Relaxed structures: amorphous SiO2/HfO2 with an oxide layer of 50% P and 50% Sn

Each slab has the added oxide between SiO2 below and HfO2 above. Learned potentials melted, quenched and relaxed it. DFT then relaxed only its middle, for up to 12 steps.

A slab (Hf24O114P4Si24Sn4), relaxed in r2SCAN:
170
Lattice="10.5 0 0 0 10.5 0 0 0 30" pbc="T T F"
O 3.967 4.629 5.177
O 3.258 1.998 5.412
O 1.226 3.705 5.468
O 4.621 7.228 5.51
Si 2.859 3.557 5.772
O 6.643 5.344 5.84
Si 5.016 5.669 5.924
O 9.648 1.973 6.241
O 9.304 4.615 6.22
O 6.356 9.007 6.175
O 3.869 9.921 6.229
O 8.404 7.239 6.278
Si 4.815 8.59 6.444
O 8.76 9.915 6.402
Si 10.417 3.417 6.451
Si 8.084 5.656 6.605
Si 3.644 0.997 6.659
Si 7.81 8.662 6.806
Si 8.967 0.831 7.189
O 5.014 1.647 7.248
O 2.965 3.715 7.383
O 4.716 5.544 7.502
O 7.546 1.38 7.747
O 2.458 1.23 7.801
O 0.539 3.223 7.97
O 4.599 8.04 7.973
O 8.011 5.58 8.233
O 2.336 6.853 8.157
Si 2.073 2.758 8.336
Si 6.07 1.26 8.395
Si 3.93 6.607 8.4
O 7.625 8.585 8.44
O 9.85 0.458 8.484
O 5.637 10.237 8.763
O 10.43 6.488 8.957
O 0.984 8.976 9.049
Si 1.225 7.4 9.203
Si 9.03 5.818 9.482
Si 6.564 9.151 9.554
Si 0.241 10.273 9.641
O 6.042 2.25 9.65
O 2.534 3.201 9.796
O 4.02 6.103 9.93
O 1.309 0.808 10.314
O 9.298 4.456 10.357
O 5.61 8.173 10.425
O 8.249 6.804 10.511
O 1.744 7.2 10.727
O 7.405 9.892 10.718
O 9.908 9.745 10.906
Si 5.95 2.615 11.216
Si 3.046 6.388 11.205
Si 3.064 3.547 11.277
O 4.671 3.586 11.39
O 7.287 3.369 11.71
O 3.35 0.011 11.818
Si 1.988 0.894 11.801
O 2.548 4.98 11.809
Si 8.581 9.684 11.804
Si 8.764 4.03 11.852
Si 5.343 7.911 12.011
O 5.686 1.282 12.072
Si 8.022 6.823 12.121
O 2.414 2.41 12.202
O 3.89 7.249 12.265
O 6.452 6.848 12.516
O 8.616 8.253 12.595
O 9.76 3.054 12.664
O 8.661 5.447 12.705
Si 4.678 0.228 12.754
O 8.424 0.37 12.885
O 0.958 0.463 12.947
O 5.413 9.283 12.861
Sn 9.896 1.33 13.678
O 4.255 0.82 14.179
O 10.028 10.355 15.23
O 2.324 4.282 15.26
O 2.051 10.132 15.327
O 9.989 2.452 15.392
Sn 0.463 4.094 15.856
Sn 3.808 0.394 16.001
O 4.726 4.52 16.075
P 0.738 10.006 16.086
O 9.626 5.515 16.183
O 5.736 10.249 16.167
O 3.472 2.35 16.407
P 3.367 3.855 16.402
O 7.248 5.985 16.627
O 0.605 8.685 16.849
O 7.699 1.106 16.898
P 8.463 5.224 17.192
P 6.846 10.363 17.191
O 0.746 0.536 17.3
O 8.15 3.714 17.31
O 7.708 9.113 17.32
Sn 5.406 5.856 17.414
Hf 9.525 1.748 17.494
O 4.334 7.411 17.467
O 0.475 3.374 17.66
O 2.871 4.467 17.701
O 3.435 10.104 17.749
O 8.764 5.625 18.64
O 6.226 10.443 18.652
O 9.382 0.106 18.907
Hf 0.651 9.254 18.869
Hf 4.242 8.821 18.969
O 2.555 2.022 19.195
O 5.981 5.208 19.186
O 6.173 2.516 19.281
O 9.327 2.585 19.324
O 9.635 8.05 19.339
Hf 1.695 3.749 19.407
O 6.137 7.947 19.36
O 2.327 8.126 19.356
Hf 7.853 9.089 19.467
Hf 7.619 3.751 19.609
O 3.092 4.887 20.236
O 0.58 5.346 20.202
O 4.288 10.308 20.477
O 0.886 10.466 20.496
Hf 5.938 1.2 20.686
Hf 9.548 6.472 20.725
Hf 2.677 1.048 20.829
Hf 9.578 1.196 20.773
Hf 6.165 6.522 20.784
Hf 2.369 6.593 20.804
O 7.75 0.002 20.875
O 7.822 5.231 21.01
O 4.276 7.41 21.128
O 0.831 2.502 21.192
O 7.802 7.76 21.199
O 4.298 2.266 21.349
O 7.788 2.498 21.285
O 0.666 7.628 21.362
O 2.525 1.26 22.908
O 6.022 1.262 22.906
O 9.521 1.259 22.903
O 2.525 6.51 22.906
O 6.018 6.51 22.908
O 9.523 6.509 22.903
O 2.526 3.787 23.099
O 6.02 3.788 23.1
O 9.525 3.785 23.098
O 2.526 9.036 23.099
O 6.021 9.038 23.098
O 9.523 9.037 23.098
Hf 0.775 2.671 23.386
Hf 4.273 2.67 23.39
Hf 7.772 2.671 23.388
Hf 0.773 7.922 23.385
Hf 4.274 7.92 23.389
Hf 7.772 7.922 23.387
Hf 2.526 0.006 24.49
Hf 6.024 0.007 24.49
Hf 9.524 0.009 24.488
Hf 2.525 5.256 24.49
Hf 6.022 5.256 24.492
Hf 9.525 5.256 24.487
O 0.77 1.302 24.86
O 4.277 1.3 24.866
O 7.775 1.301 24.863
O 0.776 4.109 24.913
O 4.272 4.106 24.921
O 7.773 4.107 24.914
O 4.273 6.549 24.864
O 7.775 6.548 24.858
O 0.771 6.551 24.857
O 0.776 9.361 24.911
O 4.274 9.357 24.917
O 7.772 9.359 24.913

A slab (Hf24O114P4Si24Sn4), relaxed in r2SCAN:
170
Lattice="10.5 0 0 0 10.5 0 0 0 30" pbc="T T F"
O 2.502 4.258 5.145
O 5.231 5.897 5.367
O 10.445 3.09 5.563
Si 3.899 4.96 5.794
O 7.493 2.953 5.989
O 7.966 6.501 6.024
O 4.702 3.563 6.122
Si 1.437 3.488 6.158
Si 9.06 3.06 6.504
Si 6.396 6.218 6.511
O 0.376 6.528 6.537
O 2.119 2.193 6.822
O 3.147 6.063 6.767
Si 6.14 3.351 6.871
Si 9.309 6.097 6.907
O 9.16 4.525 7.148
O 6.425 4.864 7.448
O 5.918 7.503 7.367
O 9.197 1.808 7.537
O 1.319 4.409 7.518
Si 1.668 5.991 7.457
O 5.834 2.175 7.941
O 5.696 10.062 8.105
O 3.481 0.656 8.187
Si 2.323 1.757 8.374
O 9.209 6.753 8.355
Si 6.169 8.598 8.526
Si 5.029 0.92 8.605
O 7.749 8.847 8.717
O 0.892 1.212 8.896
O 1.892 6.64 8.937
Si 9.854 1.72 9.019
O 3.091 2.894 9.305
O 0.506 8.81 9.411
O 8.874 0.781 9.813
O 10 3.131 9.771
Si 8.577 6.256 9.814
O 5.489 7.763 9.761
O 7.062 5.671 9.886
Sn 9.211 9.396 9.866
Si 1.732 7.922 9.96
O 4.353 5.193 10.131
O 3.082 8.832 10.087
O 4.878 0.543 10.238
Si 5.602 6.245 10.401
Si 3.211 4.033 10.477
O 1.684 4.544 10.615
O 9.718 5.453 10.574
Si 0.128 4.152 10.848
O 8.484 7.57 10.809
Si 3.933 9.925 10.992
O 1.395 7.319 11.47
O 2.774 0.214 11.796
O 9.352 9.614 11.846
O 3.57 3.36 11.917
O 5.639 6.604 11.983
O 4.815 9.146 12.12
Si 8.671 8.257 12.322
O 10.444 3.728 12.372
O 5.995 3.514 12.569
Si 5.694 7.995 12.827
O 0.868 1.264 12.899
Si 0.815 7.644 12.938
O 7.244 8.454 12.975
P 4.629 3.564 13.089
O 9.729 7.364 13.144
Si 1.942 0.056 13.158
O 1.215 9.13 13.334
O 4.193 4.93 13.781
Si 0.158 3.255 13.896
O 10.436 1.594 14.009
O 1.411 6.672 14.143
O 4.269 2.539 14.216
O 2.886 0.137 14.439
O 5.286 7.688 14.35
O 1.612 3.618 14.452
O 9.474 3.995 14.72
O 6.995 5.068 14.968
Hf 5.263 5.874 15.178
Si 8.191 4.226 15.645
P 1.697 7.036 15.624
Sn 3.06 3.189 15.703
O 2.992 7.876 15.691
O 7.635 2.67 16.048
Sn 3.379 10.02 16.161
O 0.514 7.877 16.265
O 1.801 5.747 16.416
O 4.378 4.504 16.522
O 3.067 1.418 16.765
O 9.853 1.953 16.898
O 8.55 4.952 17.029
O 5.4 6.685 17.12
P 8.358 1.949 17.224
O 1.753 3.408 17.285
O 1.576 9.973 17.279
O 7.899 0.505 17.435
Sn 5.623 8.62 17.511
Hf 1.173 1.538 17.802
Si 0.929 8.541 17.756
Hf 1.418 5.188 18.424
O 2.051 7.565 18.426
O 8.024 2.783 18.502
Hf 5.007 4.99 18.497
O 10.214 6.259 18.685
O 7.214 8.335 18.717
O 10.178 8.8 18.736
O 5.564 10.307 18.682
O 5.311 3.039 18.831
O 0.035 3.76 19.042
Hf 8.761 4.869 19.007
O 10.081 0.898 19.335
O 3.195 4.636 19.266
Hf 8.497 10.112 19.289
O 6.796 5.347 19.391
O 1.964 1.687 19.58
O 3.423 9.533 19.568
O 4.832 6.846 19.863
P 4.736 10.183 19.966
Hf 6.713 2.611 20.327
O 7.478 0.829 20.372
Hf 3.39 2.862 20.439
Hf 2.942 7.607 20.44
Hf 10.468 2.458 20.548
O 1.5 6.239 20.497
Hf 6.866 7.253 20.467
Hf 10.321 7.476 20.475
O 4.64 1.078 20.591
O 8.642 6.287 20.66
O 8.592 3.502 20.863
O 8.563 8.82 20.911
O 1.403 8.779 21.04
O 5.388 9.164 20.957
O 1.585 3.561 21.112
O 5.111 3.754 21.114
O 3.297 2.452 22.632
O 6.799 2.455 22.631
O 10.3 2.452 22.631
O 3.298 7.703 22.634
O 6.802 7.704 22.634
O 10.301 7.703 22.633
O 3.304 4.979 22.828
O 6.804 4.981 22.825
O 10.305 4.98 22.828
O 3.303 10.228 22.828
O 6.803 10.23 22.825
O 10.303 10.228 22.827
Hf 1.553 3.864 23.117
Hf 5.054 3.866 23.115
Hf 8.554 3.866 23.115
Hf 1.553 9.115 23.119
Hf 5.053 9.116 23.117
Hf 8.553 9.116 23.118
Hf 3.304 1.202 24.216
Hf 6.804 1.202 24.214
Hf 10.304 1.201 24.215
Hf 3.305 6.449 24.218
Hf 6.805 6.45 24.217
Hf 10.306 6.451 24.218
O 1.554 0.053 24.642
O 5.055 0.054 24.641
O 8.553 0.054 24.641
O 1.55 2.494 24.59
O 5.051 2.495 24.587
O 8.551 2.495 24.587
O 1.556 5.303 24.643
O 5.056 5.304 24.641
O 8.555 5.304 24.641
O 1.55 7.744 24.593
O 5.051 7.745 24.589
O 8.553 7.745 24.591

A slab (Hf24O114P4Si24Sn4), relaxed in r2SCAN:
170
Lattice="10.5 0 0 0 10.5 0 0 0 30" pbc="T T F"
O 4.016 4.548 5.294
O 1.372 5.433 5.413
O 9.2 5.596 5.366
O 5.059 8.904 5.375
O 6.581 5.103 5.5
O 3.246 7.139 5.473
O 7.426 7.683 5.539
O 7.062 10.428 5.612
O 5.934 2.507 5.658
O 8.515 2.015 5.761
O 2.529 9.743 5.752
O 0.161 3.307 5.934
Si 2.9 5.617 5.881
Si 7.759 6.128 5.948
Si 5.436 4.038 5.965
Si 3.629 8.592 6.045
Si 6.535 8.962 6.041
O 0.315 0.647 6.064
Si 0.003 4.905 6.087
Si 7.073 1.446 6.191
Si 9.963 1.967 6.464
Si 1.467 10.311 6.837
O 2.956 5.472 7.507
O 5.168 4.098 7.581
O 7.894 6.068 7.559
O 0.84 8.974 7.555
O 10.377 5.223 7.686
O 3.792 8.636 7.681
O 6.391 8.9 7.68
O 7.075 1.338 7.81
O 2.117 0.875 7.911
O 5.305 6.587 8.04
O 9.82 1.981 8.084
Si 4.356 5.309 8.305
O 4.625 1.343 8.389
Si 5.158 8.145 8.422
Si 9.157 5.873 8.539
O 9.667 7.346 9.009
Si 0.052 8.693 8.957
Si 3.187 1.146 9.096
Si 6.103 1.579 9.059
O 9.658 10.031 9.144
Si 9.803 1.112 9.43
O 6.493 3.022 9.722
O 8.617 4.866 9.703
O 4.04 5.249 9.875
O 5.069 8.269 10.012
O 3.151 2.477 10.066
O 3.047 10.4 10.115
O 6.139 0.451 10.22
O 1.087 8.614 10.188
O 0.609 1.514 10.33
O 8.575 1.459 10.393
Si 7.436 4.103 10.527
O 6.369 5.17 11.063
Si 2.1 9.488 11.074
Si 4.794 5.307 11.31
Si 3.523 2.572 11.644
Si 4.651 8.232 11.584
Si 5.864 0.439 11.818
O 3.095 8.521 11.847
O 8.062 3.432 11.867
Si 0.809 1.398 11.951
Si 8.431 1.866 11.964
O 4.601 1.454 12.063
O 4.01 4.079 12.108
O 4.734 6.7 12.116
O 1.335 10.395 12.182
O 5.531 9.416 12.278
O 2.037 2.434 12.403
O 7.208 0.986 12.565
O 9.887 1.668 12.666
O 1.186 5.689 13.407
O 9.404 7.108 13.552
Hf 2.256 4.053 14.235
P 0.173 6.485 14.253
O 3.942 2.656 14.532
O 0.732 7.766 14.934
O 0.747 3.288 15.012
Sn 9.191 8.282 15.347
O 10.098 5.592 15.363
O 9.052 10.211 15.531
O 2.986 5.034 15.691
O 7.397 7.587 15.881
P 4.293 2.211 15.951
O 4.703 0.742 16.104
O 8.424 2.583 16.34
Hf 10.018 3.893 16.549
O 2.931 2.397 16.718
O 5.279 3.16 16.669
O 8.177 4.941 17.053
Sn 8.977 0.818 17.178
O 0.243 1.897 17.31
O 9.762 8.045 17.293
O 4.044 8.461 17.364
O 6.937 0.988 17.62
Hf 2.775 4.554 17.591
Sn 7.178 6.582 17.554
Hf 7.089 3.218 17.849
O 0.903 4.635 17.773
O 1.646 7.492 17.763
O 1.08 9.853 17.791
Hf 5.363 10.172 17.822
P 0.453 8.496 18.145
Hf 1.933 1.255 18.177
P 3.147 7.68 18.307
O 3.603 6.218 18.422
O 6.535 8.27 18.49
O 3.703 0.277 18.711
O 6.301 5.072 18.651
O 8.919 3.187 18.904
O 9.334 0.155 19.012
O 2.861 3.126 19.047
O 10.498 8.332 19.57
O 2.988 8.338 19.656
O 6.28 2.767 19.798
O 6.113 10.381 19.81
O 1.632 1.131 20.176
Sn 6.284 8.502 20.554
Hf 9.436 2.959 20.75
Hf 6.155 4.746 20.757
O 6.136 6.636 20.753
Hf 9.698 9.946 20.782
Hf 2.914 10.05 20.858
Hf 2.776 2.808 20.969
Hf 6.236 1.309 21.138
O 4.148 1.287 21.244
O 8.398 1.304 21.191
O 0.877 3.447 21.359
O 4.425 3.968 21.416
O 7.97 4.076 21.432
O 8.047 8.966 21.37
O 4.602 9.076 21.494
O 1.069 9.475 21.498
O 2.748 5.241 23.077
O 6.25 5.242 23.077
O 9.748 5.241 23.076
O 2.747 10.493 23.089
O 6.25 10.492 23.087
O 9.746 10.493 23.092
O 2.748 2.712 23.276
O 6.245 2.713 23.277
O 9.746 2.714 23.278
O 2.748 7.967 23.281
O 6.247 7.966 23.28
O 9.748 7.966 23.282
Hf 0.998 3.827 23.558
Hf 4.497 3.826 23.561
Hf 7.996 3.828 23.559
Hf 0.998 9.081 23.574
Hf 4.498 9.079 23.571
Hf 7.997 9.08 23.572
Hf 2.747 1.244 24.671
Hf 6.247 1.242 24.67
Hf 9.746 1.246 24.672
Hf 2.747 6.489 24.663
Hf 6.247 6.489 24.663
Hf 9.747 6.488 24.663
O 0.997 5.193 25.033
O 4.498 5.193 25.034
O 8 5.194 25.033
O 0.998 10.447 25.048
O 4.501 10.445 25.045
O 7.995 10.447 25.048
O 0.997 2.389 25.088
O 4.495 2.387 25.091
O 7.995 2.389 25.089
O 0.997 7.633 25.092
O 4.496 7.633 25.093
O 7.995 7.634 25.092

A slab (Hf24O114P4Si24Sn4), relaxed in r2SCAN:
170
Lattice="10.5 0 0 0 10.5 0 0 0 30" pbc="T T F"
O 4.233 2.712 5.324
O 6.726 3.791 5.254
O 1.91 1.123 5.714
O 9.252 4.657 5.751
Si 5.255 3.833 5.94
O 4.84 5.424 5.918
O 0.233 6.815 6.068
O 0.331 9.541 6.089
Si 3.357 1.663 6.241
Si 7.985 3.82 6.282
O 4.16 0.255 6.468
O 8.543 8.26 6.543
O 8.288 2.269 6.601
Si 10.364 5.351 6.706
Si 10.164 8.204 6.703
Si 1.011 0.326 6.815
O 1.026 4.237 6.849
O 6.202 9.382 6.942
O 4.175 7.852 7.074
Si 4.406 6.244 7.284
Si 4.647 9.438 7.321
O 10.489 1.35 7.521
O 2.946 2.609 7.522
O 5.408 3.419 7.536
Si 7.622 9.087 7.596
O 7.623 4.59 7.673
O 3.037 5.492 7.675
Si 8.918 1.454 7.839
Si 2.288 4.052 7.85
O 8.337 10.475 7.933
O 1.908 10.267 8.04
O 9.9 5.67 8.238
O 10.433 8.205 8.317
Si 6.268 4.406 8.526
O 5.475 5.844 8.493
O 4.267 9.809 8.863
O 7.386 8.302 8.981
O 8.599 2.178 9.237
Si 10.288 6.881 9.244
O 1.914 4.075 9.43
Si 2.831 10.305 9.389
O 6.604 3.764 9.98
O 1.12 6.523 10.02
O 3.156 1.171 10.218
O 9.069 6.979 10.348
O 2.181 9.164 10.319
Si 7.67 2.556 10.47
Si 7.61 7.706 10.485
Si 1.676 5.143 10.641
O 7.019 1.111 10.778
O 4.159 3.551 10.816
O 6.424 6.645 11.03
O 7.854 9.054 11.424
Si 3.631 2.142 11.452
O 0.462 4.392 11.464
Sn 4.946 5.276 11.47
O 2.989 5.77 11.45
O 8.48 3.336 11.634
Si 6.95 10.355 11.832
Si 1.799 9.327 11.878
O 5.496 9.635 11.896
O 0.728 0.047 11.953
O 4.891 1.739 12.383
Si 9.892 3.619 12.385
O 2.348 2.204 12.462
O 1.481 7.957 12.618
O 3.078 9.98 12.635
Si 1.128 1.239 12.999
O 10.363 2.239 13.01
O 7.13 0.684 13.243
Si 4.504 9.483 13.173
O 4.792 5.19 13.421
O 1.297 5.553 13.599
O 4.437 7.933 13.619
Si 5.698 1.35 13.751
O 9.572 4.532 13.761
Sn 2.739 6.978 13.832
O 4.928 0.029 14.348
O 9.754 6.895 14.276
O 1.324 0.563 14.44
P 0.042 5.539 14.429
O 5.774 2.663 14.663
O 9.627 9.335 14.669
Sn 4.524 4.175 15.119
P 9.209 8.027 15.262
O 3.178 5.748 15.446
O 7.754 7.654 15.467
O 1.953 8.083 15.469
O 3.105 2.893 15.841
O 0.357 5.363 15.899
Hf 0.895 9.901 15.95
O 5.604 4.86 16.645
O 10.022 7.973 16.589
O 9.956 0.584 16.791
O 2.164 0.75 16.903
O 4.604 1.196 16.905
P 3.202 1.828 16.947
Hf 1.845 6.577 16.878
Hf 6.583 6.637 16.894
O 5.211 7.939 17.092
O 1.348 8.849 18.088
P 9.617 1.015 18.213
O 3.154 5.848 18.222
O 8.174 6.797 18.156
O 8.218 1.635 18.328
O 3.087 2.584 18.333
O 0.646 6.262 18.524
Sn 5.397 0.841 18.699
O 0.146 2.027 18.735
O 6.535 9.704 18.684
O 5.903 2.766 18.756
O 5.821 6.198 18.832
Hf 9.949 7.892 18.754
Hf 4.752 4.434 18.933
O 9.551 10.07 18.95
Hf 4.955 8.226 19.068
O 3.897 10.065 19.224
Hf 1.687 2.735 20.017
O 8.468 4.473 19.982
Hf 2.072 9.464 19.979
Hf 2.011 6.022 20.07
Hf 7.463 6.17 20.137
O 3.276 7.73 20.102
Hf 7.585 2.719 20.156
O 3.223 4.273 20.209
O 8.66 7.962 20.32
Hf 7.83 9.917 20.32
O 1.443 0.818 20.545
O 0.762 7.908 20.519
O 6.13 0.926 20.583
O 0.746 4.394 20.584
O 5.981 4.477 20.606
O 6.113 7.942 20.644
O 8.678 1.119 20.796
O 1.976 2.67 22.241
O 7.226 2.673 22.24
O 1.973 6.161 22.242
O 7.225 6.163 22.242
O 1.972 9.662 22.238
O 7.221 9.666 22.237
O 4.698 2.663 22.441
O 9.947 2.664 22.435
O 4.696 6.161 22.442
O 9.946 6.163 22.438
O 4.693 9.659 22.435
O 9.945 9.665 22.429
Hf 0.559 0.914 22.721
Hf 5.807 0.911 22.722
Hf 0.562 4.414 22.725
Hf 5.813 4.413 22.729
Hf 0.559 7.913 22.721
Hf 5.808 7.911 22.724
Hf 3.224 2.66 23.828
Hf 8.474 2.662 23.825
Hf 3.222 6.158 23.83
Hf 8.474 6.163 23.827
Hf 3.221 9.657 23.825
Hf 8.473 9.663 23.821
O 1.925 0.915 24.195
O 4.366 0.905 24.248
O 7.177 0.917 24.194
O 9.618 0.911 24.246
O 1.929 4.413 24.203
O 7.18 4.416 24.204
O 9.621 4.412 24.248
O 1.925 7.91 24.197
O 7.177 7.918 24.195
O 9.618 7.917 24.247
O 4.372 4.409 24.254
O 4.367 7.91 24.252

A slab (Hf24O114P4Si24Sn4), relaxed in r2SCAN:
170
Lattice="10.5 0 0 0 10.5 0 0 0 31" pbc="T T F"
O 2.177 1.953 5.486
O 4.917 3.121 5.748
O 10.025 1.533 5.904
O 7.594 2.522 6
O 1.139 9.95 6.006
O 7.888 10.375 6.133
Si 1.027 1.058 6.264
Si 3.613 2.255 6.259
O 4.228 0.771 6.433
Si 8.544 1.323 6.549
O 7.317 7.693 6.53
Si 6.32 3.353 6.585
O 6.665 4.953 6.593
O 0.892 7.412 6.745
O 9.104 5.886 6.866
O 3.289 8.769 6.884
O 0.946 4.78 7.087
Si 1.653 8.799 7.053
Si 7.343 9.203 7.133
Si 7.544 6.204 7.173
Si 0.102 6.146 7.395
Si 4.272 9.977 7.403
O 5.803 9.532 7.525
O 3.107 3.1 7.559
O 1.308 1.248 7.87
O 6.145 2.661 8.064
Si 2.081 4.221 8.095
O 8.712 1.345 8.194
O 8.376 9.32 8.413
O 3.034 5.487 8.45
O 1.35 9.315 8.595
O 3.615 0.023 8.788
O 7.179 6.339 8.752
Si 2.012 0.276 8.981
O 10.498 6.438 8.974
Si 8.544 0.18 9.317
O 1.273 3.655 9.402
Si 6.21 2.101 9.597
O 6.973 0.688 9.767
Si 3.603 5.987 9.924
O 4.961 6.859 9.945
O 9.161 4.319 10.054
Si 6.586 6.878 10.144
O 4.734 2.193 10.33
Si 0.782 6.785 10.402
O 2.403 6.981 10.381
O 1.686 0.721 10.475
O 6.952 3.181 10.513
Si 0.196 4.055 10.526
O 7.228 8.265 10.618
O 9.372 10.429 10.632
O 3.878 4.68 10.915
Si 7.863 4.348 11.04
O 7.005 5.69 11.178
O 0.099 7.972 11.185
O 0.648 5.406 11.275
Si 4.133 3.178 11.468
O 0.076 2.912 11.685
Sn 8.894 8.765 11.675
Si 2.284 0.972 11.95
O 2.768 2.528 12.024
O 3.543 0.004 12.2
O 8.318 3.957 12.567
O 5.082 3.196 12.897
Si 9.675 3.212 12.982
O 8.237 7.4 12.957
O 1.176 0.704 13.108
O 5.768 8.608 13.173
O 9.412 9.753 13.349
O 6.268 1.009 13.47
Si 10.251 0.491 13.808
O 9.41 1.882 13.826
Si 6.915 7.659 13.787
Sn 4.598 10.049 13.752
O 10.487 4.271 13.946
P 5.492 2.196 14.028
O 6.266 6.186 14.191
O 4.303 1.493 14.742
O 3.246 8.861 14.666
O 6.29 3.057 15.093
O 7.377 8.389 15.196
P 10.218 5.005 15.269
O 0.577 6.236 15.3
O 8.696 5.287 15.434
O 0.024 0.359 15.473
Hf 2.28 7.471 15.567
Hf 6.699 5.109 15.669
O 3.412 5.923 15.853
O 0.04 4.003 16.4
O 0.776 8.628 16.361
O 5.382 9.647 16.458
Si 6.565 8.498 16.561
P 0.719 10.11 16.599
O 2.112 0.176 16.845
O 6.057 6.922 16.812
O 5.27 4.289 17.094
O 8.182 1.986 17.371
O 3.328 7.976 17.453
Sn 4.247 6.038 17.614
Hf 6.147 2.576 17.707
O 7.59 8.987 17.733
Hf 3.813 9.913 17.731
O 7.589 4.362 17.911
O 10.355 10.339 17.881
Hf 9.579 3.553 18.09
O 4.279 1.756 18.172
Sn 8.312 0.207 18.266
O 3.057 4.816 18.72
O 10.309 5.462 18.676
O 0.196 2.199 18.794
O 6.576 0.981 19.123
O 5.545 6.184 19.235
O 1.474 7.346 19.231
O 9.462 7.768 19.207
O 5.095 9.258 19.204
P 0.101 6.732 19.418
Hf 3.59 3.177 19.468
O 2.364 10.124 19.471
O 5.65 3.401 19.816
Hf 7.081 4.857 19.782
Hf 0.713 0.721 19.967
O 9.135 0.106 20.085
O 8.769 3.619 20.118
O 2.116 2.289 20.493
Hf 5.49 7.756 20.545
Hf 5.645 0.19 20.8
Hf 2.36 8.506 20.771
O 7.334 6.59 20.92
Hf 9.058 8.733 20.932
O 10.489 6.533 20.963
O 3.693 6.809 20.993
O 7.015 9.24 21.064
O 0.503 9.34 21.164
O 4.126 9.333 21.357
O 3.732 4.036 21.714
O 4.275 1.479 21.911
O 0.275 4.144 21.908
O 7.198 4.175 21.875
O 0.172 1.601 22.008
O 7.034 1.564 22.006
Hf 9.042 3.179 22.119
Hf 1.915 3.162 22.307
Hf 5.512 3.136 22.359
O 2.005 7.582 22.678
O 5.507 7.581 22.673
O 9.019 7.577 22.677
Hf 0.277 6.044 22.877
Hf 3.776 6.047 22.875
Hf 7.281 6.045 22.875
O 5.515 10.153 23.343
O 2.026 5.058 23.374
O 5.527 5.061 23.372
O 9.025 5.054 23.382
O 9.01 10.148 23.358
O 2.01 10.152 23.355
Hf 0.255 0.75 23.902
Hf 3.757 0.753 23.892
Hf 7.258 0.752 23.904
O 2.015 2.088 24.057
O 5.514 2.088 24.059
O 9.016 2.084 24.075
Hf 2.012 8.484 24.484
Hf 5.513 8.489 24.478
Hf 9.016 8.48 24.485
O 0.267 7.229 24.622
O 3.766 7.233 24.616
O 7.266 7.235 24.613
O 0.262 9.67 25.204
O 3.768 9.675 25.195
O 7.256 9.673 25.204
